Relaxed structures from a DFT study of the ligand transfer F* + GeCl4 → Cl* + GeFCl3, which hands Cl to a top Si atom (originally bonded to 3 O and 1 F) on α-cristobalite SiO2(101) with 4.9 F per nm²

They can include metastable forms and reference structures, such as a clean host or a free molecule. Learned potentials proposed many of the starting structures, and made any amorphous part.

A slab (Cl4F8GeH8O56Si32), relaxed in r2SCAN+rVV10 with the first 40 atoms held:
109
Lattice="12.8567 0 0 -2.0524 12.6918 0 0 0 25" pbc="T T F"
H 7.08 2.814 6
H 3.353 5.987 6
H -0.375 9.16 6
H 8.755 12.333 6
H 1.73 0.184 6.474
H 10.859 3.357 6.474
H 7.132 6.53 6.474
H 3.405 9.703 6.474
O 5.86 1.102 7.332
O 2.133 4.275 7.332
O 11.262 7.448 7.332
O 7.535 10.621 7.332
Si 6.589 2.542 7.355
Si 2.862 5.715 7.355
Si -0.866 8.888 7.355
Si 8.264 12.061 7.355
Si 2.254 0.295 7.843
O 9.267 0.518 7.774
Si 11.383 3.467 7.843
O 5.539 3.691 7.774
Si 7.656 6.64 7.843
O 1.812 6.864 7.774
Si 3.929 9.813 7.843
O 10.941 10.037 7.774
O 0 2.816 7.898
O 9.129 5.989 7.898
O 5.402 9.162 7.898
O 1.675 12.335 7.898
Si 5.232 0.017 8.345
O 2.383 1.84 8.29
Si 1.505 3.19 8.345
O 11.512 5.013 8.29
Si 10.634 6.363 8.345
O 7.785 8.186 8.29
Si 6.907 9.536 8.345
O 4.058 11.358 8.29
O 7.806 2.577 8.414
O 4.078 5.75 8.414
O 0.351 8.923 8.414
O 9.481 12.096 8.414
Si 9.104 1.719 8.844
Si 5.377 4.891 8.846
Si 1.649 8.065 8.845
Si 10.779 11.237 8.845
O 10.407 2.674 8.866
O 6.68 5.847 8.865
O 2.953 9.02 8.865
O -0.774 12.193 8.866
O 5.257 0.647 9.834
O 1.534 3.818 9.833
O 10.668 6.997 9.831
O 6.936 10.163 9.834
O 8.901 1.121 10.328
O 5.185 4.294 10.331
O 1.447 7.473 10.331
O 10.576 10.643 10.331
Si 4.702 0.374 11.324
O 0.231 2.11 11.316
Si 0.977 3.543 11.322
O 9.362 5.285 11.299
Si 10.106 6.72 11.317
O 5.631 8.461 11.323
Si 6.379 9.893 11.324
O 1.91 11.629 11.319
O 3.654 1.526 11.739
O -0.067 4.703 11.73
O 9.062 7.878 11.727
O 5.34 11.057 11.731
Si 9.512 1.278 11.817
Si 5.787 4.452 11.824
Si 2.054 7.629 11.822
Si -1.673 10.797 11.822
O 10.98 0.612 11.889
O 7.26 3.797 11.909
O 3.523 6.969 11.893
O -0.203 10.136 11.892
O 9.665 2.834 12.221
O 5.925 6.009 12.228
O 2.199 9.181 12.24
O -1.527 12.351 12.237
Si 12.487 0.992 12.307
Si 8.775 4.169 12.3
Si 5.031 7.341 12.313
Si 1.305 10.514 12.311
O 5.918 0.414 12.384
O 2.189 3.58 12.385
O 11.313 6.75 12.387
O 7.593 9.929 12.387
O 8.524 0.516 12.833
Si 3.496 2.736 12.8
O 4.804 3.668 12.825
Si -0.234 5.907 12.793
O 1.061 6.858 12.828
Si 8.898 9.079 12.794
O 10.199 10.024 12.833
Si 5.172 12.261 12.795
F 12.523 1.558 13.773
F 8.854 4.74 13.763
F 5.083 7.909 13.779
F 1.34 11.082 13.776
F 3.297 2.152 14.24
F -0.429 5.318 14.231
F 8.693 8.484 14.228
F 4.967 11.671 14.231
Cl 3.006 5.58 15.067
Cl 6.414 5.169 15.578
Ge 4.542 5.434 16.528
Cl 4.576 7.215 17.662
Cl 4.142 3.778 17.774

A slab (Cl4F8GeH8O56Si32), relaxed in r2SCAN+rVV10 with the first 40 atoms held:
109
Lattice="12.8567 0 0 -2.0524 12.6918 0 0 0 25" pbc="T T F"
H 7.08 2.814 6
H 3.353 5.987 6
H -0.375 9.16 6
H 8.755 12.333 6
H 1.73 0.184 6.474
H 10.859 3.357 6.474
H 7.132 6.53 6.474
H 3.405 9.703 6.474
O 5.86 1.102 7.332
O 2.133 4.275 7.332
O 11.262 7.448 7.332
O 7.535 10.621 7.332
Si 6.589 2.542 7.355
Si 2.862 5.715 7.355
Si -0.866 8.888 7.355
Si 8.264 12.061 7.355
Si 2.254 0.295 7.843
O 9.267 0.518 7.774
Si 11.383 3.467 7.843
O 5.539 3.691 7.774
Si 7.656 6.64 7.843
O 1.812 6.864 7.774
Si 3.929 9.813 7.843
O 10.941 10.037 7.774
O 0 2.816 7.898
O 9.129 5.989 7.898
O 5.402 9.162 7.898
O 1.675 12.335 7.898
Si 5.232 0.017 8.345
O 2.383 1.84 8.29
Si 1.505 3.19 8.345
O 11.512 5.013 8.29
Si 10.634 6.363 8.345
O 7.785 8.186 8.29
Si 6.907 9.536 8.345
O 4.058 11.358 8.29
O 7.806 2.577 8.414
O 4.078 5.75 8.414
O 0.351 8.923 8.414
O 9.481 12.096 8.414
Si 9.104 1.719 8.845
Si 5.376 4.892 8.845
Si 1.649 8.064 8.845
Si 10.779 11.238 8.845
O 10.408 2.674 8.866
O 6.681 5.847 8.865
O 2.953 9.02 8.865
O -0.774 12.193 8.865
O 5.264 0.648 9.832
O 1.53 3.819 9.833
O 10.667 6.992 9.833
O 6.935 10.162 9.834
O 8.902 1.124 10.33
O 5.175 4.3 10.331
O 1.453 7.47 10.331
O 10.579 10.643 10.331
Si 4.706 0.374 11.32
O 0.231 2.119 11.328
Si 0.98 3.551 11.325
O 9.37 5.287 11.32
Si 10.112 6.722 11.323
O 5.638 8.455 11.324
Si 6.381 9.89 11.325
O 1.909 11.632 11.313
O 3.66 1.53 11.729
O -0.057 4.713 11.74
O 9.068 7.883 11.728
O 5.339 11.051 11.732
Si 9.512 1.279 11.82
Si 5.79 4.449 11.819
Si 2.059 7.631 11.822
Si -1.669 10.8 11.821
O 10.981 0.615 11.888
O 7.262 3.792 11.881
O 3.526 6.964 11.903
O -0.199 10.138 11.893
O 9.662 2.833 12.232
O 5.928 6.003 12.24
O 2.209 9.186 12.229
O -1.523 12.355 12.232
Si 12.487 0.994 12.31
Si 8.767 4.167 12.306
Si 5.036 7.337 12.316
Si 1.31 10.516 12.306
O 5.919 0.411 12.384
O 2.2 3.586 12.379
O 11.321 6.76 12.389
O 7.595 9.931 12.386
O 8.525 0.511 12.833
Si 3.504 2.738 12.79
O 4.816 3.663 12.828
Si -0.226 5.918 12.802
O 1.065 6.874 12.834
Si 8.903 9.084 12.795
O 10.202 10.032 12.834
Si 5.173 12.256 12.795
F 12.518 1.548 13.781
F 8.802 4.726 13.774
F 5.079 7.905 13.781
F 1.35 11.081 13.772
F 3.293 2.142 14.226
F -0.43 5.333 14.241
F 8.699 8.491 14.23
F 4.966 11.669 14.232
Cl 3.068 5.492 15.18
Cl 1.002 3.037 16.459
Ge 2.686 4.241 16.859
Cl 4.389 3.05 17.238
Cl 2.305 5.472 18.535
